Relaxed point defects in Ba6In4Mg19 (C2/m)

Each is one defect in a periodic cell, named by the atoms that it adds and removes. Nearby atoms may have rearranged, and its site needn't be the most stable one. Unless it was free, the lattice is the bulk crystal's, which may come from another functional.

One interstitial H atom (Ba6HIn4Mg19), relaxed in r2SCAN with the lattice free:
30
Lattice="-3.1194 -5.2837 -8.5635 6.2389 0 17.1271 -6.1712 0 8.5403" pbc="T T T"
Mg -6.172 -5.278 -4.318
In -3.095 -5.278 -4.067
Mg -4.876 -5.278 -1.557
Mg -2.175 -3.743 -1.546
H -9.257 -5.278 -0.048
In -4.612 -2.636 -0.036
Mg -3.104 -5.278 1.085
Ba -6.787 -5.278 1.656
Ba -1.262 -2.171 1.751
Mg 0.004 -5.278 3.236
Mg -4.606 -2.715 3.158
Mg -3.052 -5.278 4.245
Mg -7.698 -2.636 4.234
Mg -6.109 -5.278 5.255
Mg -1.498 -2.715 5.332
Ba -4.843 -2.171 6.74
Ba 0.682 -5.278 6.835
Mg 0.945 -1.529 7.017
Mg -3 -5.278 7.405
Mg -6.138 -5.278 8.515
In -1.493 -2.636 8.527
Mg -1.228 -5.278 10.048
Mg -3.93 -3.743 10.037
Ba 1.858 -3.1 10.314
Mg -1.487 -2.556 11.722
In -3.01 -5.278 12.558
Mg -4.578 -2.636 12.797
Mg 1.621 -2.556 13.896
Ba -1.723 -3.1 15.304
Mg -0.81 -1.529 18.6
